Relaxed structures: P4/nmm PbClF(001) on P3121 Te(10-10)

6 cells of PbClF(001) on 4 of Te(10-10), with [110] along [0001]; the film is strained by +3.0% and +2.9% in the plane and −3.7% along its normal. The learned potential PET-MAD placed the film on the substrate, for up to three pairs of terminations. DFT then relaxed up to 6 Å on each side of the interface, with the rest of the substrate held and the rest of the film rigid, and the same atoms of each slab alone.

The interface (36 Cl, 36 F, 36 Pb and 72 Te atoms), relaxed in r2SCAN+rVV10:
180
Lattice="0 5.9503 0 -17.8663 0 0 0 0 57.6" pbc="T T F"
Te -15.118 5.838 7.277
Te -10.651 5.838 7.277
Te -6.184 5.838 7.277
Te -1.718 5.838 7.277
Te -16.798 1.902 8.19
Te -12.331 1.902 8.19
Te -7.864 1.902 8.19
Te -3.398 1.902 8.19
Te -15.049 3.876 9.302
Te -10.583 3.876 9.302
Te -6.116 3.876 9.302
Te -1.65 3.876 9.302
Te -17.294 5.936 11.198
Te -12.827 5.936 11.198
Te -8.361 5.936 11.198
Te -3.894 5.936 11.198
Te -14.585 1.983 12.211
Te -10.118 1.983 12.211
Te -5.651 1.983 12.211
Te -1.185 1.983 12.211
Te -17.274 3.967 13.237
Te -12.807 3.967 13.237
Te -8.341 3.967 13.237
Te -3.874 3.967 13.237
Te -15.041 0 15.053
Te -10.574 0 15.053
Te -6.107 0 15.053
Te -1.641 0 15.053
Te -16.818 1.983 16.079
Te -12.351 1.983 16.079
Te -7.885 1.983 16.079
Te -3.418 1.983 16.079
Te -15.041 3.967 17.105
Te -10.574 3.967 17.105
Te -6.107 3.967 17.105
Te -1.641 3.967 17.105
Te -17.274 0 18.921
Te -12.807 0 18.921
Te -8.341 0 18.921
Te -3.874 0 18.921
Te -14.585 1.983 19.948
Te -10.118 1.983 19.948
Te -5.651 1.983 19.948
Te -1.185 1.983 19.948
Te -17.274 3.967 20.974
Te -12.807 3.967 20.974
Te -8.341 3.967 20.974
Te -3.874 3.967 20.974
Te -15.041 0 22.79
Te -10.574 0 22.79
Te -6.107 0 22.79
Te -1.641 0 22.79
Te -16.818 1.983 23.816
Te -12.351 1.983 23.816
Te -7.885 1.983 23.816
Te -3.418 1.983 23.816
Te -15.092 3.991 24.845
Te -10.617 3.973 24.844
Te -6.089 3.956 24.822
Te -1.64 3.974 24.83
Te -8.377 5.902 26.582
Te -3.871 0.006 26.701
Te -12.933 0.13 26.776
Te -17.36 0.181 26.866
Te -5.745 1.944 27.619
Te -10.134 1.914 27.696
Te -1.303 2.134 27.849
Te -14.564 2.136 27.969
Te -8.344 3.895 28.546
Te -4.191 4.003 28.698
Te -12.698 4.108 28.728
Te -17.483 4.175 28.855
Cl -12.023 2.234 31.521
Cl -0.115 2.261 31.601
Cl -6.129 2.421 31.56
Cl -15.095 5.442 31.555
Cl -9.11 5.551 31.618
Cl -3.043 5.566 31.554
Pb -12.169 5.386 32.536
Pb -0.208 5.404 32.519
Pb -15.117 2.347 32.553
Pb -9.168 2.316 32.57
Pb -3.198 2.335 32.582
Pb -6.194 5.336 32.576
F -16.523 0.923 33.991
F -13.571 0.89 33.96
F -10.618 0.922 33.981
F -7.615 0.933 33.989
F -4.624 0.941 33.972
F -1.674 0.929 33.992
F -16.527 3.855 33.973
F -13.581 3.877 33.961
F -10.629 3.89 33.976
F -7.594 3.93 33.98
F -4.653 3.922 33.968
F -1.67 3.894 33.971
Pb -12.113 2.421 35.393
Pb -6.145 2.411 35.4
Pb -0.182 2.418 35.378
Pb -15.087 5.346 35.383
Pb -9.138 5.356 35.386
Pb -3.152 5.356 35.394
Cl -15.062 2.412 36.385
Cl -9.107 2.412 36.385
Cl -3.152 2.412 36.385
Cl -12.085 5.387 36.385
Cl -6.129 5.387 36.385
Cl -0.174 5.387 36.385
Cl -12.084 2.414 38.48
Cl -6.129 2.414 38.48
Cl -0.174 2.414 38.48
Cl -15.062 5.39 38.48
Cl -9.107 5.39 38.48
Cl -3.151 5.39 38.48
Pb -15.064 2.415 39.479
Pb -9.108 2.415 39.479
Pb -3.153 2.415 39.479
Pb -12.086 5.39 39.479
Pb -6.13 5.39 39.479
Pb -0.175 5.39 39.479
F -16.552 0.925 40.895
F -13.575 0.925 40.898
F -10.596 0.925 40.895
F -7.62 0.925 40.898
F -4.641 0.925 40.895
F -1.664 0.925 40.898
F -16.553 3.9 40.898
F -13.574 3.901 40.895
F -10.598 3.9 40.898
F -7.619 3.901 40.895
F -4.642 3.9 40.898
F -1.663 3.901 40.895
Pb -12.084 2.418 42.315
Pb -6.128 2.418 42.315
Pb -0.173 2.418 42.315
Pb -15.062 5.393 42.315
Pb -9.106 5.393 42.315
Pb -3.151 5.393 42.315
Cl -15.062 2.412 43.314
Cl -9.107 2.412 43.314
Cl -3.152 2.412 43.314
Cl -12.085 5.387 43.314
Cl -6.129 5.387 43.314
Cl -0.174 5.387 43.314
Cl -12.084 2.414 45.408
Cl -6.129 2.414 45.408
Cl -0.174 2.414 45.408
Cl -15.062 5.39 45.408
Cl -9.107 5.39 45.408
Cl -3.151 5.39 45.408
Pb -15.072 2.419 46.43
Pb -9.117 2.419 46.43
Pb -3.161 2.419 46.43
Pb -12.094 5.394 46.43
Pb -6.139 5.394 46.43
Pb -0.183 5.394 46.43
F -16.549 0.925 47.846
F -13.578 0.927 47.845
F -10.594 0.925 47.846
F -7.623 0.927 47.845
F -4.639 0.925 47.846
F -1.667 0.927 47.845
F -16.556 3.902 47.845
F -13.572 3.9 47.846
F -10.6 3.902 47.845
F -7.616 3.9 47.846
F -4.645 3.902 47.845
F -1.661 3.9 47.846
Pb -12.124 2.426 49.276
Pb -6.169 2.426 49.276
Pb -0.213 2.426 49.276
Pb -15.102 5.401 49.276
Pb -9.147 5.401 49.276
Pb -3.191 5.401 49.276
Cl -15.047 2.421 50.29
Cl -9.092 2.421 50.29
Cl -3.136 2.421 50.29
Cl -12.07 5.397 50.29
Cl -6.114 5.397 50.29
Cl -0.159 5.397 50.29

The strained slab of P4/nmm PbClF(001) alone (36 Cl, 36 F and 36 Pb atoms), relaxed in r2SCAN+rVV10:
108
Lattice="0 5.9503 0 -17.8663 0 0 0 0 32" pbc="T T F"
Cl -12.001 2.396 6.649
Cl -6.047 2.402 6.623
Cl -0.1 2.399 6.635
Cl -14.979 5.37 6.632
Cl -9.026 5.374 6.638
Cl -3.073 5.381 6.629
Pb -15.231 2.421 7.661
Pb -9.27 2.416 7.662
Pb -3.321 2.416 7.661
Pb -12.252 5.392 7.666
Pb -6.301 5.387 7.665
Pb -0.333 5.394 7.654
F -16.552 0.939 9.089
F -13.578 0.9 9.083
F -10.593 0.941 9.086
F -7.613 0.907 9.085
F -4.643 0.934 9.09
F -1.659 0.899 9.077
F -16.547 3.88 9.092
F -13.579 3.915 9.105
F -10.591 3.877 9.089
F -7.621 3.914 9.101
F -4.638 3.884 9.085
F -1.662 3.913 9.087
Pb -12.134 2.407 10.502
Pb -6.177 2.412 10.505
Pb -0.222 2.41 10.502
Pb -15.114 5.394 10.506
Pb -9.156 5.392 10.504
Pb -3.199 5.387 10.506
Cl -15.062 2.405 11.515
Cl -9.106 2.405 11.515
Cl -3.151 2.405 11.515
Cl -12.084 5.38 11.515
Cl -6.128 5.38 11.515
Cl -0.173 5.38 11.515
Cl -12.083 2.408 13.609
Cl -6.128 2.408 13.609
Cl -0.173 2.408 13.609
Cl -15.061 5.383 13.609
Cl -9.106 5.383 13.609
Cl -3.15 5.383 13.609
Pb -15.063 2.408 14.608
Pb -9.107 2.408 14.608
Pb -3.152 2.408 14.608
Pb -12.085 5.383 14.608
Pb -6.129 5.383 14.608
Pb -0.174 5.383 14.608
F -16.551 0.918 16.024
F -13.574 0.918 16.027
F -10.595 0.918 16.024
F -7.619 0.918 16.027
F -4.64 0.918 16.024
F -1.663 0.918 16.027
F -16.552 3.893 16.027
F -13.573 3.894 16.024
F -10.597 3.893 16.027
F -7.617 3.894 16.024
F -4.641 3.893 16.027
F -1.662 3.894 16.024
Pb -12.083 2.411 17.444
Pb -6.127 2.411 17.444
Pb -0.172 2.411 17.444
Pb -15.061 5.386 17.444
Pb -9.105 5.386 17.444
Pb -3.15 5.386 17.444
Cl -15.062 2.405 18.443
Cl -9.106 2.405 18.443
Cl -3.151 2.405 18.443
Cl -12.084 5.38 18.443
Cl -6.128 5.38 18.443
Cl -0.173 5.38 18.443
Cl -12.083 2.408 20.538
Cl -6.128 2.408 20.538
Cl -0.173 2.408 20.538
Cl -15.061 5.383 20.538
Cl -9.106 5.383 20.538
Cl -3.15 5.383 20.538
Pb -15.071 2.412 21.559
Pb -9.116 2.412 21.559
Pb -3.16 2.412 21.559
Pb -12.093 5.387 21.559
Pb -6.138 5.387 21.559
Pb -0.182 5.387 21.559
F -16.549 0.918 22.976
F -13.577 0.92 22.974
F -10.593 0.918 22.976
F -7.622 0.92 22.974
F -4.638 0.918 22.976
F -1.666 0.92 22.974
F -16.555 3.895 22.974
F -13.571 3.893 22.976
F -10.599 3.895 22.974
F -7.615 3.893 22.976
F -4.644 3.895 22.974
F -1.66 3.893 22.976
Pb -12.123 2.419 24.405
Pb -6.168 2.419 24.405
Pb -0.212 2.419 24.405
Pb -15.101 5.394 24.405
Pb -9.146 5.394 24.405
Pb -3.19 5.394 24.405
Cl -15.046 2.414 25.419
Cl -9.091 2.414 25.419
Cl -3.135 2.414 25.419
Cl -12.069 5.39 25.419
Cl -6.113 5.39 25.419
Cl -0.158 5.39 25.419
